Relaxed structures: GaSb/In0.8125Ga0.1875P0.8125Sb0.1875 on Al0.375Ga0.625Sb(110)

Each layer is strained to the substrate's lattice, and an alloy is one quasirandom cell.

Bulk GaSb, strained in its (110) plane (GaSb), relaxed in r2SCAN+rVV10:
{"group": "Imm2", "cell": {"a": 4.313, "b": 4.335, "c": 6.13}, "sites": [["Ga", "2a", 0, 0, 0.2503], ["Sb", "2b", 0, 0.5, 0.4997]]}

A superlattice of the two layers (38 Ga, 26 In, 26 P and 38 Sb atoms), relaxed in r2SCAN:
128
Lattice="8.6691 0 0 0 12.26 0 0 0 33.6545" pbc="T T T"
Ga 4.369 0.138 1.027
Ga 8.635 0.107 0.996
Sb 6.493 4.617 1.042
Ga 8.618 6.248 0.953
Ga 4.388 6.282 0.985
Sb 6.493 10.768 0.982
Sb 2.177 4.768 1.07
Sb 2.176 10.898 1.138
Sb 4.347 1.662 3.203
Sb 8.658 1.653 3.174
Ga 2.166 3.197 3.217
Sb 4.345 7.767 3.194
Sb 8.657 7.757 3.165
Ga 2.164 9.296 3.239
Ga 6.503 9.308 3.201
Ga 6.505 3.203 3.267
Ga 0.006 0.116 5.339
Ga 0.004 6.248 5.348
Ga 4.329 0.111 5.35
Sb 2.165 4.71 5.391
Sb 6.504 4.728 5.41
Ga 4.331 6.243 5.358
Sb 2.165 10.834 5.392
Sb 6.504 10.849 5.364
Sb 0 1.644 7.509
Sb 4.335 1.645 7.511
Ga 6.504 3.173 7.547
Sb 0.002 7.784 7.508
Sb 4.333 7.784 7.51
Ga 6.503 9.313 7.538
Ga 2.166 3.174 7.551
Ga 2.166 9.311 7.552
Ga 4.337 0.105 9.66
Ga 8.668 0.112 9.667
Sb 2.165 4.715 9.71
Sb 6.505 4.713 9.699
Ga 4.337 6.24 9.657
Ga 8.668 6.248 9.664
Sb 2.165 10.847 9.705
Sb 6.505 10.838 9.718
Sb 0 1.644 11.825
Sb 4.336 1.65 11.801
Sb 0.002 7.783 11.822
Sb 4.333 7.788 11.799
Ga 2.168 3.176 11.879
Ga 6.503 3.173 11.855
Ga 2.168 9.316 11.869
Ga 6.501 9.313 11.909
Ga 0.002 6.218 13.949
Ga 4.334 6.26 13.939
Ga 0 0.098 13.971
Ga 4.335 0.142 13.959
Sb 6.491 4.713 14.007
Sb 2.18 10.845 14.037
Sb 2.18 4.701 14.059
Sb 6.49 10.842 14.103
Sb 4.343 1.644 16.126
Sb 8.661 1.645 16.11
Sb 4.34 7.764 16.101
Sb 8.666 7.769 16.081
Ga 6.517 3.195 16.188
Ga 2.154 9.285 16.202
Ga 2.149 3.185 16.275
Ga 6.52 9.295 16.316
P 2.104 4.536 18.243
P 6.555 4.507 18.158
In 4.341 5.871 18.195
P 2.122 10.618 18.153
In 4.351 11.926 18.163
In 8.646 6.072 18.305
In 0.003 12.109 18.276
P 6.568 10.544 18.366
In 6.643 2.879 20.138
Sb 4.304 1.389 20.321
In 2.031 3.037 20.341
Sb 4.415 7.686 20.316
In 2.043 9.206 20.299
P 0.034 1.37 20.351
P 8.591 7.698 20.351
Ga 6.643 9.159 20.384
P 2.097 4.571 22.431
In 0.037 6.17 22.444
P 2.137 10.668 22.43
Sb 6.523 4.41 22.46
In 4.238 6.028 22.532
P 6.556 10.467 22.461
In 4.402 11.993 22.543
In 8.624 12.121 22.468
In 2.142 2.914 24.442
In 2.158 9.061 24.445
P 4.435 1.448 24.493
P 8.573 1.469 24.485
Ga 6.522 2.789 24.533
P 4.424 7.678 24.491
P 8.585 7.701 24.482
Ga 6.534 9.042 24.457
P 6.544 4.4 26.329
P 2.12 4.562 26.434
In 4.385 5.905 26.389
P 2.134 10.664 26.424
In 4.379 11.963 26.405
In 8.611 6.048 26.453
P 6.555 10.467 26.451
In 8.646 12.095 26.467
In 6.642 2.903 28.393
P 0.024 1.371 28.548
In 2.031 3.051 28.52
P 8.581 7.672 28.526
Ga 6.64 9.146 28.51
In 2.042 9.19 28.508
Sb 4.313 1.394 28.592
Sb 4.42 7.656 28.568
P 2.084 4.568 30.611
P 6.563 10.455 30.572
P 2.126 10.648 30.634
Sb 6.538 4.418 30.712
In 0.044 6.184 30.659
In 8.626 12.114 30.67
In 4.231 5.993 30.797
In 4.393 11.948 30.79
Ga 6.521 9.039 32.545
In 2.151 2.908 32.6
P 4.416 1.449 32.715
P 8.583 1.463 32.705
Ga 6.509 2.752 32.742
P 4.419 7.693 32.724
P 8.587 7.708 32.718
In 2.161 9.081 32.66
